Relaxed structures from a DFT study of the fcc Cu(111) / about 10 Å of melt-quenched TaN / fcc Cu(111) junction

They can include metastable forms and reference structures, such as a clean host or a free molecule. Learned potentials proposed many of the starting structures, and made any amorphous part.

The stack (Cu140N32Ta32), relaxed in r2SCAN under constraints:
204
Lattice="8.7588 0 0 2.1897 8.8496 0 0 0 42" pbc="T T F"
Cu 2.92 0 6.5
Cu 7.299 0 6.5
Cu 0.73 1.264 6.5
Cu 5.109 1.264 6.5
Cu 2.92 2.528 6.5
Cu 7.299 2.528 6.5
Cu 5.109 3.793 6.5
Cu 9.489 3.793 6.5
Cu 2.92 5.057 6.5
Cu 7.299 5.057 6.5
Cu 5.109 6.321 6.5
Cu 9.489 6.321 6.5
Cu 2.92 7.585 6.5
Cu 7.299 7.585 6.5
Cu 1.46 0 8.564
Cu 5.839 0 8.564
Cu 3.65 1.264 8.564
Cu 8.029 1.264 8.564
Cu 1.46 2.528 8.564
Cu 5.839 2.528 8.564
Cu 3.65 3.793 8.564
Cu 8.029 3.793 8.564
Cu 1.46 5.057 8.564
Cu 5.839 5.057 8.564
Cu 3.65 6.321 8.564
Cu 8.029 6.321 8.564
Cu 5.839 7.585 8.564
Cu 10.219 7.585 8.564
Cu 0.003 0.001 10.638
Cu 2.176 1.268 10.589
Cu 6.582 1.26 10.618
Cu 4.384 2.507 10.596
Cu 8.772 2.549 10.646
Cu 2.176 3.818 10.618
Cu 6.573 3.803 10.598
Cu 4.361 5.053 10.617
Cu 2.176 6.332 10.642
Cu 6.565 6.325 10.62
Cu 4.361 7.574 10.612
Cu 8.767 7.575 10.645
Cu 6.575 8.847 10.616
Cu 8.768 5.068 10.658
Cu 2.887 2.543 12.587
Cu 7.288 2.551 12.647
Cu 5.101 3.758 12.611
Cu 5.075 8.844 12.598
Cu 5.157 1.229 12.69
Cu 0.736 1.265 12.698
Cu 2.891 5.098 12.712
Cu 7.299 5.06 12.675
Cu 5.092 6.309 12.665
Cu 2.902 7.573 12.747
Cu 7.314 7.586 12.689
Cu 9.49 8.808 12.712
Cu 9.506 3.811 12.795
Cu 9.495 6.313 12.821
Cu 3.624 1.322 14.539
Cu 7.957 1.31 14.626
Cu 3.633 3.787 14.593
Cu 5.822 7.665 14.63
Cu 5.807 4.97 14.67
Cu 5.792 2.522 14.784
Cu 7.982 3.767 14.788
Cu 7.95 6.305 14.8
Cu 3.61 8.814 14.802
Cu 1.436 2.492 14.949
Cu 3.71 6.321 14.89
Cu 1.426 5.052 15.034
Cu 10.201 7.615 14.971
Cu 5.847 0.006 15.06
Ta 3.11 0.469 16.837
Ta 5.935 6.345 16.869
Ta 8.708 0.726 16.959
Ta 3.063 3.698 17.03
N 1.633 5.274 17.156
Ta 8.915 6.713 17.332
Ta 8.961 3.684 17.379
N 4.442 2.153 17.492
N 1.68 1.908 17.629
Ta 3.16 6.657 17.639
N 6.907 7.969 17.573
N 7.468 5.219 17.769
N 7.44 2.12 17.941
N 4.489 5.081 17.881
Ta 6.014 3.68 18.046
Ta 5.789 0.772 18.057
N 10.203 8.092 18.357
Ta 1.089 0.266 19.297
Ta 3.267 2.076 19.336
N 9.112 4.03 19.325
Ta 5.804 7.922 19.466
N 3.854 7.034 19.637
N 4.865 0.726 19.842
Ta 7.805 5.587 19.951
Ta 7.903 2.496 20.054
N 6.318 3.993 20.065
Ta 4.354 4.917 20.083
Ta 10.342 6.941 20.152
N 1.238 1.961 20.388
Ta 1.585 3.891 20.929
N 3.805 3.122 20.979
N 8.559 7.226 21.123
N 2.474 8.558 21.199
N 2.548 5.554 21.464
N 6.852 1.745 21.614
N 5.468 8.371 21.723
Ta 4.644 1.343 21.803
Ta 1.836 1.034 22.142
Ta 3.748 7.019 22.157
Ta 6.541 3.874 22.3
N 5.266 5.563 22.271
Ta 9.478 8.685 22.301
Ta 6.857 7.035 22.353
N 1.607 3.129 23.048
N 5.056 2.838 23.289
N 1.848 7.18 23.386
N 5.37 0.073 23.459
Ta 1.949 5.135 23.605
N 7.652 3.209 23.936
Ta 3.338 2.564 24.209
N 2.149 0.862 24.32
N 7.823 0.5 24.422
Ta 4.851 5.617 24.389
N 6.882 6.686 24.501
Ta 6.26 1.8 24.684
Ta 9.151 2.075 24.693
Ta 8.867 7.504 24.727
Ta 3.096 8.153 24.722
N 3.284 4.501 24.928
N 9.299 5.494 24.923
Ta 6.029 8.55 24.98
Ta 7.461 4.825 25.107
N 4.438 1.671 25.687
N 4.569 7.172 25.762
Cu 5.469 3.235 26.971
Cu 3.16 4.435 27.005
Cu 9.67 5.738 27.002
Cu 5.409 0.557 27.092
Cu 7.583 1.991 27.108
Cu 0.963 3.176 27.074
Cu 9.784 8.279 27.125
Cu 0.952 0.714 27.222
Cu 3.135 1.905 27.167
Cu 5.414 5.655 27.189
Cu 3.086 6.978 27.227
Cu 7.552 6.997 27.259
Cu 5.306 8.184 27.423
Cu 7.559 4.433 27.515
Cu 3.904 3.228 29.148
Cu 1.709 4.478 29.109
Cu 1.732 1.933 29.238
Cu 6.091 1.958 29.174
Cu 3.885 5.724 29.211
Cu 10.435 6.988 29.221
Cu 3.906 0.682 29.27
Cu 8.254 0.676 29.254
Cu 6.042 4.448 29.34
Cu 8.305 5.753 29.337
Cu 6.094 6.952 29.346
Cu 3.852 8.254 29.338
Cu 8.274 8.293 29.263
Cu 8.324 3.154 29.359
Cu 2.441 0.668 31.34
Cu 6.802 0.687 31.324
Cu 9.027 1.906 31.341
Cu 4.621 1.952 31.291
Cu 2.434 3.208 31.275
Cu 6.813 3.187 31.337
Cu 4.599 4.463 31.331
Cu 9.029 4.46 31.336
Cu 2.424 5.722 31.292
Cu 4.614 6.974 31.345
Cu 9.005 7.011 31.333
Cu 2.414 8.247 31.336
Cu 6.813 8.26 31.341
Cu 6.822 5.711 31.365
Cu 0.972 0.67 33.387
Cu 5.352 0.67 33.387
Cu 3.162 1.934 33.387
Cu 7.542 1.934 33.387
Cu 0.972 3.199 33.387
Cu 5.352 3.199 33.387
Cu 3.162 4.463 33.387
Cu 7.542 4.463 33.387
Cu 5.352 5.727 33.387
Cu 9.731 5.727 33.387
Cu 3.162 6.991 33.387
Cu 7.542 6.991 33.387
Cu 5.352 8.255 33.387
Cu 9.731 8.255 33.387
Cu 3.892 0.67 35.451
Cu 8.271 0.67 35.451
Cu 1.702 1.934 35.451
Cu 6.082 1.934 35.451
Cu 3.892 3.199 35.451
Cu 8.271 3.199 35.451
Cu 1.702 4.463 35.451
Cu 6.082 4.463 35.451
Cu 3.892 5.727 35.451
Cu 8.271 5.727 35.451
Cu 6.082 6.991 35.451
Cu 10.461 6.991 35.451
Cu 3.892 8.255 35.451
Cu 8.271 8.255 35.451

The stack (Cu140N32Ta32), relaxed in r2SCAN under constraints:
204
Lattice="8.7588 0 0 2.1897 8.8496 0 0 0 42" pbc="T T F"
Cu 2.92 0 6.5
Cu 7.299 0 6.5
Cu 0.73 1.264 6.5
Cu 5.109 1.264 6.5
Cu 2.92 2.528 6.5
Cu 7.299 2.528 6.5
Cu 5.109 3.793 6.5
Cu 9.489 3.793 6.5
Cu 2.92 5.057 6.5
Cu 7.299 5.057 6.5
Cu 5.109 6.321 6.5
Cu 9.489 6.321 6.5
Cu 2.92 7.585 6.5
Cu 7.299 7.585 6.5
Cu 1.46 0 8.564
Cu 5.839 0 8.564
Cu 3.65 1.264 8.564
Cu 8.029 1.264 8.564
Cu 1.46 2.528 8.564
Cu 5.839 2.528 8.564
Cu 3.65 3.793 8.564
Cu 8.029 3.793 8.564
Cu 1.46 5.057 8.564
Cu 5.839 5.057 8.564
Cu 3.65 6.321 8.564
Cu 8.029 6.321 8.564
Cu 5.839 7.585 8.564
Cu 10.219 7.585 8.564
Cu 0.008 0.018 10.598
Cu 2.189 1.274 10.641
Cu 6.548 1.287 10.61
Cu 8.751 2.536 10.633
Cu 6.543 3.79 10.616
Cu 8.74 5.036 10.587
Cu 4.394 5.057 10.63
Cu 2.217 6.326 10.593
Cu 6.571 6.327 10.618
Cu 4.397 7.601 10.62
Cu 8.75 7.587 10.587
Cu 4.379 0.015 10.658
Cu 4.362 2.533 10.674
Cu 2.182 3.795 10.663
Cu 9.502 6.268 12.538
Cu 7.255 0.014 12.575
Cu 2.939 7.619 12.637
Cu 2.921 0.021 12.742
Cu 0.713 1.305 12.691
Cu 7.261 2.549 12.692
Cu 9.46 3.818 12.741
Cu 7.254 5.02 12.656
Cu 2.975 5.072 12.693
Cu 5.119 6.339 12.691
Cu 7.313 7.565 12.704
Cu 5.107 1.256 12.78
Cu 2.899 2.524 12.78
Cu 5.095 3.777 12.765
Cu 10.111 7.547 14.472
Cu 7.91 1.189 14.634
Cu 8.124 6.143 14.61
Cu 1.399 0.121 14.76
Cu 1.4 2.658 14.843
Cu 1.637 5.126 14.757
Cu 5.775 5.11 14.82
Cu 3.644 6.493 14.81
Cu 5.855 7.594 14.795
Cu 3.68 1.27 14.915
Cu 5.842 2.48 14.918
Cu 7.964 3.736 14.906
Cu 3.669 3.756 14.899
Cu 7.997 8.749 14.923
N 1.211 0.798 16.744
Ta 10.649 7.973 16.831
Ta 7.353 6.812 16.912
Ta 9.32 4.745 17.014
Ta 6.366 3.986 17.129
Ta 3.908 5.274 17.139
Ta 8.43 2.033 17.159
Ta 4.834 8.292 17.159
Ta 2.608 2.528 17.26
Ta 5.414 1.188 17.444
N 7.318 0.433 17.724
N 9.363 6.661 17.791
N 4.57 3.312 17.872
N 5.8 5.95 17.99
N 3.311 7.143 18.056
N 3.446 0.93 18.154
N 2.253 4.355 18.265
N 8.036 3.766 18.426
Ta 8.493 7.927 19.258
Ta 1.974 6.067 19.403
N 5.733 1.117 19.481
Ta 4.647 6.878 19.632
Ta 7.038 5.311 19.738
Ta 3.805 3.965 19.778
Ta 8.878 2.516 19.988
N 6.593 7.5 20.081
Ta 3.799 0.796 20.229
N 1.998 1.941 20.406
N 8.917 6.136 20.385
N 5.149 5.172 20.75
N 8.217 0.901 20.915
N 3.017 7.31 20.876
N 7.409 3.627 21.044
N 2.348 4.73 21.148
N 4.396 2.544 21.26
Ta 6.32 1.628 21.386
Ta 1.313 0.386 21.715
Ta 9.856 7.764 21.781
Ta 9.038 4.81 21.953
Ta 7.043 7.494 22.07
N 5.501 8.769 22.14
Ta 2.55 2.983 22.221
Ta 3.568 6.064 22.439
Ta 6.084 4.378 22.583
N 6.192 0.112 22.66
N 8.621 6.457 23.1
N 6.508 2.543 23.344
N 5.629 6.414 23.273
N 1.582 1.371 23.527
N 3.924 4.157 23.505
N 1.137 3.996 23.792
Ta 5.199 8.393 24.164
Ta 6.022 0.856 24.502
Ta 10.186 6.068 24.462
N 3.388 6.879 24.456
Ta 2.397 8.816 24.526
Ta 8.069 3.425 24.574
N 4.062 1.296 24.687
Ta 2.723 2.794 24.867
N 6.616 4.733 24.851
Ta 7.447 6.642 24.876
Ta 4.602 5.33 25.034
N 9.26 7.897 25.084
N 7.847 1.536 25.297
Cu 4.267 0.973 26.782
Cu 2.224 4.744 26.852
Cu 4.198 8.605 26.916
Cu 6.526 2.174 27.044
Cu 6.53 4.705 26.981
Cu 8.601 8.369 26.981
Cu 8.688 0.994 27.088
Cu 4.337 3.508 27.08
Cu 8.753 5.877 27.091
Cu 2.119 7.246 27.112
Cu 6.298 7.315 27.058
Cu 8.793 3.489 27.158
Cu 2.108 2.238 27.261
Cu 4.277 6.053 27.407
Cu 7.227 8.545 29.049
Cu 2.886 0.922 29.12
Cu 7.22 0.909 29.112
Cu 5.04 2.185 29.062
Cu 7.23 3.455 29.114
Cu 7.213 6.004 29.079
Cu 9.395 7.256 29.145
Cu 2.853 8.535 29.111
Cu 0.645 2.192 29.223
Cu 2.864 3.497 29.196
Cu 5.07 4.71 29.214
Cu 9.441 4.727 29.195
Cu 2.786 6 29.234
Cu 5.034 7.32 29.255
Cu 1.402 0.927 31.215
Cu 5.766 0.933 31.185
Cu 3.585 2.198 31.2
Cu 7.938 2.193 31.221
Cu 5.763 3.442 31.212
Cu 1.381 3.461 31.244
Cu 3.579 4.737 31.239
Cu 7.938 4.727 31.192
Cu 5.774 5.996 31.229
Cu 3.559 7.269 31.239
Cu 7.939 7.266 31.187
Cu 5.79 8.539 31.231
Cu 10.144 8.523 31.208
Cu 10.115 6.004 31.251
Cu 4.3 0.943 33.277
Cu 8.68 0.943 33.277
Cu 2.111 2.208 33.277
Cu 6.49 2.208 33.277
Cu 4.3 3.472 33.277
Cu 8.68 3.472 33.277
Cu 2.11 4.736 33.277
Cu 6.49 4.736 33.277
Cu 4.3 6 33.277
Cu 8.68 6 33.277
Cu 2.111 7.264 33.277
Cu 6.49 7.264 33.277
Cu 4.3 8.529 33.277
Cu 8.68 8.529 33.277
Cu 2.84 0.943 35.341
Cu 7.22 0.943 35.341
Cu 0.651 2.208 35.341
Cu 5.03 2.208 35.341
Cu 2.84 3.472 35.341
Cu 7.22 3.472 35.341
Cu 5.03 4.736 35.341
Cu 9.41 4.736 35.341
Cu 2.84 6 35.341
Cu 7.22 6 35.341
Cu 5.03 7.264 35.341
Cu 9.41 7.264 35.341
Cu 2.84 8.529 35.341
Cu 7.22 8.529 35.341

The stack (Cu140N32Ta32), relaxed in r2SCAN under constraints:
204
Lattice="8.7588 0 0 2.1897 8.8496 0 0 0 42" pbc="T T F"
Cu 2.92 0 6.5
Cu 7.299 0 6.5
Cu 0.73 1.264 6.5
Cu 5.109 1.264 6.5
Cu 2.92 2.528 6.5
Cu 7.299 2.528 6.5
Cu 5.109 3.793 6.5
Cu 9.489 3.793 6.5
Cu 2.92 5.057 6.5
Cu 7.299 5.057 6.5
Cu 5.109 6.321 6.5
Cu 9.489 6.321 6.5
Cu 2.92 7.585 6.5
Cu 7.299 7.585 6.5
Cu 1.46 0 8.564
Cu 5.839 0 8.564
Cu 3.65 1.264 8.564
Cu 8.029 1.264 8.564
Cu 1.46 2.528 8.564
Cu 5.839 2.528 8.564
Cu 3.65 3.793 8.564
Cu 8.029 3.793 8.564
Cu 1.46 5.057 8.564
Cu 5.839 5.057 8.564
Cu 3.65 6.321 8.564
Cu 8.029 6.321 8.564
Cu 5.839 7.585 8.564
Cu 10.219 7.585 8.564
Cu 4.372 0.016 10.597
Cu 2.193 1.269 10.592
Cu 6.587 1.252 10.62
Cu 4.41 2.543 10.596
Cu 8.754 2.529 10.609
Cu 2.2 3.82 10.605
Cu 6.562 3.779 10.628
Cu 8.738 5.081 10.595
Cu 2.201 6.318 10.65
Cu 6.541 6.33 10.627
Cu 8.752 7.584 10.636
Cu 2.182 8.814 10.622
Cu 4.373 5.055 10.698
Cu 4.375 7.579 10.664
Cu 0.713 1.213 12.597
Cu 5.131 1.275 12.64
Cu 2.987 2.561 12.574
Cu 9.471 3.844 12.581
Cu 7.25 5.038 12.633
Cu 7.246 7.621 12.644
Cu 2.922 0.017 12.686
Cu 7.305 2.485 12.715
Cu 9.504 6.31 12.682
Cu 9.488 8.826 12.73
Cu 5.128 3.795 12.786
Cu 2.883 5.071 12.835
Cu 5.089 6.287 12.814
Cu 2.936 7.559 12.782
Cu 1.515 2.557 14.399
Cu 7.971 6.332 14.527
Cu 8.044 3.778 14.643
Cu 5.822 0.009 14.713
Cu 3.674 1.358 14.656
Cu 1.507 0.124 14.754
Cu 5.849 2.53 14.8
Cu 3.657 3.88 14.831
Cu 5.828 7.569 14.786
Cu 10.159 7.551 14.81
Cu 8.081 1.257 14.854
Cu 1.39 5.039 14.998
Cu 3.601 6.321 15.033
Cu 5.907 5.004 15.06
N 5.053 1.373 16.342
N 4.459 7.794 16.36
Ta 0.951 2.609 16.786
N 9.578 4.593 16.925
N 8.236 1.284 17.129
Ta 8.013 6.024 17.072
Ta 2.639 8.321 17.144
N 9.538 7.482 17.244
Ta 3.396 0.465 17.308
N 6.328 4.733 17.259
N 2.9 2.761 17.378
Ta 4.933 3.21 17.499
N 6.811 7.599 17.539
Ta 6.321 0.402 17.633
Ta 4.947 6.309 17.71
Ta 2.482 4.772 18.122
N 6.458 2.274 18.727
N 3.021 6.793 18.675
N 8.272 5.778 19.139
Ta 8.373 1.601 19.329
Ta 6.904 4.249 19.342
N 3.42 0.354 19.418
Ta 2.399 2.147 19.376
Ta 9.832 7.275 19.367
N 8.2 8.564 19.701
Ta 6.613 7.234 19.758
Ta 5.038 1.493 20.097
Ta 3.927 8.189 20.121
N 2.593 4.089 20.174
Ta 4.521 4.832 20.405
N 10.584 8.794 20.622
Ta 9.494 4.569 20.667
N 7.988 3.148 20.969
N 6.433 5.632 21.082
N 1.655 1.399 21.295
N 9.484 6.433 21.312
N 4.98 3.145 21.494
N 3.888 6.619 21.518
Ta 8.521 8.246 21.873
Ta 2.924 2.776 22.063
Ta 8.52 1.293 22.228
Ta 6.737 4.141 22.525
Ta 2.264 6.473 22.536
N 1.871 4.424 22.687
Ta 5.676 6.993 22.661
Ta 5.614 1.781 22.967
N 10.274 8.309 23.16
N 7.692 7.222 23.578
N 5.319 5.312 23.839
N 3.791 1.944 23.863
N 8.157 4.319 23.862
N 0.526 1.917 24.018
N 4.779 8.391 23.975
N 2.269 6.288 24.622
Ta 1.279 4.502 24.688
Ta 6.789 8.76 24.687
N 6.401 0.863 24.869
Ta 4.626 3.752 24.939
Ta 9.445 7.663 24.91
Ta 2.09 1.339 24.993
Ta 7.541 2.493 24.983
Ta 7.186 5.734 25.011
Ta 4.23 6.747 25.132
N 2.629 3.303 25.574
Cu 5.916 0.938 26.994
Cu 5.947 3.45 27.117
Cu 7.938 7.253 27.141
Cu 5.751 8.471 27.111
Cu 3.722 2.124 27.208
Cu 1.485 3.364 27.237
Cu 8.133 4.65 27.183
Cu 5.767 5.934 27.244
Cu 10.17 6.023 27.237
Cu 3.642 4.745 27.273
Cu 10.25 8.506 27.285
Cu 1.445 0.822 27.4
Cu 8.133 2.129 27.43
Cu 3.587 7.244 27.505
Cu 4.389 0.87 29.235
Cu 6.557 2.144 29.285
Cu 2.216 2.164 29.341
Cu 4.401 3.417 29.275
Cu 2.174 4.705 29.302
Cu 6.595 4.67 29.29
Cu 8.718 5.967 29.301
Cu 6.544 7.201 29.291
Cu 8.727 8.491 29.26
Cu 8.769 0.869 29.442
Cu 8.797 3.438 29.371
Cu 4.381 5.926 29.401
Cu 2.139 7.216 29.421
Cu 4.407 8.474 29.439
Cu 2.933 0.902 31.408
Cu 7.273 0.881 31.401
Cu 5.101 2.141 31.364
Cu 0.738 2.159 31.425
Cu 2.924 3.427 31.379
Cu 7.296 3.4 31.382
Cu 5.121 4.657 31.391
Cu 9.483 4.697 31.399
Cu 2.912 5.936 31.417
Cu 7.289 5.935 31.391
Cu 5.117 7.191 31.429
Cu 9.451 7.214 31.4
Cu 2.921 8.463 31.445
Cu 7.285 8.469 31.362
Cu 1.452 0.886 33.458
Cu 5.832 0.886 33.458
Cu 3.642 2.15 33.458
Cu 8.021 2.15 33.458
Cu 1.452 3.414 33.458
Cu 5.832 3.414 33.458
Cu 3.642 4.679 33.458
Cu 8.021 4.679 33.458
Cu 5.832 5.943 33.458
Cu 10.211 5.943 33.458
Cu 3.642 7.207 33.458
Cu 8.021 7.207 33.458
Cu 5.832 8.471 33.458
Cu 10.211 8.471 33.458
Cu 4.372 0.886 35.523
Cu 8.751 0.886 35.523
Cu 2.182 2.15 35.523
Cu 6.562 2.15 35.523
Cu 4.372 3.414 35.523
Cu 8.751 3.414 35.523
Cu 2.182 4.679 35.523
Cu 6.562 4.679 35.523
Cu 4.372 5.943 35.523
Cu 8.751 5.943 35.523
Cu 2.182 7.207 35.523
Cu 6.562 7.207 35.523
Cu 4.372 8.471 35.523
Cu 8.751 8.471 35.523

One of the parted halves (Cu70N32Ta32), relaxed in r2SCAN with the first 28 atoms held:
134
Lattice="8.7588 0 0 2.1897 8.8496 0 0 0 42" pbc="T T F"
Cu 2.92 0 6.5
Cu 7.299 0 6.5
Cu 0.73 1.264 6.5
Cu 5.109 1.264 6.5
Cu 2.92 2.528 6.5
Cu 7.299 2.528 6.5
Cu 5.109 3.793 6.5
Cu 9.489 3.793 6.5
Cu 2.92 5.057 6.5
Cu 7.299 5.057 6.5
Cu 5.109 6.321 6.5
Cu 9.489 6.321 6.5
Cu 2.92 7.585 6.5
Cu 7.299 7.585 6.5
Cu 1.46 0 8.564
Cu 5.839 0 8.564
Cu 3.65 1.264 8.564
Cu 8.029 1.264 8.564
Cu 1.46 2.528 8.564
Cu 5.839 2.528 8.564
Cu 3.65 3.793 8.564
Cu 8.029 3.793 8.564
Cu 1.46 5.057 8.564
Cu 5.839 5.057 8.564
Cu 3.65 6.321 8.564
Cu 8.029 6.321 8.564
Cu 5.839 7.585 8.564
Cu 10.219 7.585 8.564
Cu 0.011 0.018 10.599
Cu 2.192 1.276 10.639
Cu 6.549 1.287 10.608
Cu 8.754 2.537 10.634
Cu 6.544 3.79 10.614
Cu 8.742 5.035 10.585
Cu 4.393 5.056 10.634
Cu 2.221 6.326 10.594
Cu 6.572 6.326 10.615
Cu 4.399 7.602 10.618
Cu 8.75 7.585 10.584
Cu 4.38 0.014 10.661
Cu 4.364 2.532 10.674
Cu 2.184 3.798 10.667
Cu 9.509 6.265 12.535
Cu 7.258 0.009 12.567
Cu 2.948 7.622 12.64
Cu 2.919 0.025 12.742
Cu 0.722 1.305 12.69
Cu 7.265 2.545 12.687
Cu 9.464 3.824 12.746
Cu 7.256 5.018 12.651
Cu 2.975 5.074 12.712
Cu 5.12 6.342 12.685
Cu 7.316 7.562 12.702
Cu 5.11 1.251 12.787
Cu 2.903 2.526 12.777
Cu 5.099 3.772 12.764
Cu 10.12 7.542 14.461
Cu 7.92 1.179 14.616
Cu 8.14 6.134 14.603
Cu 1.398 0.129 14.79
Cu 1.405 2.664 14.838
Cu 1.655 5.129 14.807
Cu 5.779 5.116 14.8
Cu 3.658 6.503 14.821
Cu 5.861 7.607 14.783
Cu 3.678 1.266 14.918
Cu 5.853 2.456 14.928
Cu 3.687 3.746 14.896
Cu 7.958 3.729 14.9
Cu 8.009 8.736 14.924
N 1.18 0.738 16.78
Ta 10.605 7.927 16.84
Ta 7.344 6.788 16.896
Ta 9.275 4.708 17.035
Ta 8.389 1.992 17.128
Ta 6.313 3.983 17.107
Ta 3.821 5.249 17.143
Ta 4.814 8.194 17.192
Ta 2.562 2.462 17.257
Ta 5.379 1.155 17.461
N 7.288 0.403 17.736
N 9.324 6.631 17.815
N 4.522 3.28 17.85
N 5.705 6.021 17.925
N 3.229 7.109 18.099
N 3.416 0.872 18.153
N 2.186 4.297 18.278
N 7.978 3.675 18.413
Ta 8.443 7.884 19.289
Ta 1.926 6.007 19.444
N 5.7 1.085 19.485
Ta 4.583 6.847 19.649
Ta 3.735 3.909 19.742
Ta 7.014 5.273 19.651
Ta 8.826 2.449 19.983
N 6.531 7.462 20.084
Ta 3.766 0.743 20.229
N 1.951 1.885 20.399
N 8.868 6.044 20.399
N 5.14 5.088 20.577
N 8.177 0.86 20.943
N 2.963 7.247 20.933
N 7.333 3.553 21.017
N 2.331 4.73 21.228
N 4.361 2.53 21.257
Ta 6.256 1.543 21.412
Ta 1.27 0.281 21.726
Ta 9.815 7.736 21.819
Ta 8.835 4.744 21.997
Ta 7.031 7.527 22.063
Ta 2.481 2.943 22.168
N 5.493 8.801 22.191
Ta 5.894 4.356 22.386
Ta 3.359 6.07 22.633
N 6.171 0.108 22.793
N 8.596 6.453 23.055
N 5.536 6.265 23.289
N 6.372 2.607 23.376
N 3.952 4.128 23.548
N 1.572 1.259 23.617
N 9.694 3.887 23.838
Ta 5.164 8.372 24.124
Ta 10.059 5.988 24.431
Ta 2.336 8.742 24.392
Ta 7.738 3.349 24.572
Ta 5.971 0.615 24.661
Ta 2.792 2.708 24.698
Ta 7.328 6.406 24.708
N 3.388 6.971 24.84
N 4.029 1.189 24.963
Ta 4.584 5.328 25.057
N 7.8 1.426 25.207
N 8.979 7.671 25.235
N 6.521 4.703 25.505

One of the parted halves (Cu70), relaxed in r2SCAN with the first 28 atoms held:
70
Lattice="8.7588 0 0 2.1897 8.8496 0 0 0 42" pbc="T T F"
Cu 2.92 0 6.5
Cu 7.299 0 6.5
Cu 0.73 1.264 6.5
Cu 5.109 1.264 6.5
Cu 2.92 2.528 6.5
Cu 7.299 2.528 6.5
Cu 5.109 3.793 6.5
Cu 9.489 3.793 6.5
Cu 2.92 5.057 6.5
Cu 7.299 5.057 6.5
Cu 5.109 6.321 6.5
Cu 9.489 6.321 6.5
Cu 2.92 7.585 6.5
Cu 7.299 7.585 6.5
Cu 1.46 0 8.564
Cu 5.839 0 8.564
Cu 3.65 1.264 8.564
Cu 8.029 1.264 8.564
Cu 1.46 2.528 8.564
Cu 5.839 2.528 8.564
Cu 3.65 3.793 8.564
Cu 8.029 3.793 8.564
Cu 1.46 5.057 8.564
Cu 5.839 5.057 8.564
Cu 3.65 6.321 8.564
Cu 8.029 6.321 8.564
Cu 5.839 7.585 8.564
Cu 10.219 7.585 8.564
Cu 4.378 0.004 10.623
Cu 8.757 0.004 10.623
Cu 2.188 1.268 10.623
Cu 6.567 1.269 10.623
Cu 4.378 2.533 10.623
Cu 8.757 2.533 10.623
Cu 2.188 3.797 10.623
Cu 6.568 3.797 10.623
Cu 4.378 5.061 10.622
Cu 8.758 5.061 10.623
Cu 2.188 6.325 10.623
Cu 6.568 6.325 10.623
Cu 4.378 7.59 10.622
Cu 8.757 7.59 10.623
Cu 2.916 0.008 12.682
Cu 7.296 0.008 12.682
Cu 0.727 1.273 12.682
Cu 5.106 1.272 12.683
Cu 2.916 2.537 12.683
Cu 7.296 2.537 12.682
Cu 5.106 3.801 12.682
Cu 9.486 3.801 12.683
Cu 2.916 5.065 12.681
Cu 7.296 5.065 12.682
Cu 5.106 6.33 12.681
Cu 9.486 6.329 12.682
Cu 2.916 7.594 12.682
Cu 7.296 7.593 12.682
Cu 1.459 0.016 14.725
Cu 5.838 0.016 14.725
Cu 3.648 1.28 14.725
Cu 8.028 1.28 14.725
Cu 1.459 2.544 14.726
Cu 5.838 2.545 14.725
Cu 3.649 3.809 14.724
Cu 8.028 3.809 14.725
Cu 1.459 5.073 14.723
Cu 5.838 5.073 14.723
Cu 3.649 6.337 14.723
Cu 8.028 6.337 14.725
Cu 5.839 7.601 14.724
Cu 10.218 7.601 14.724
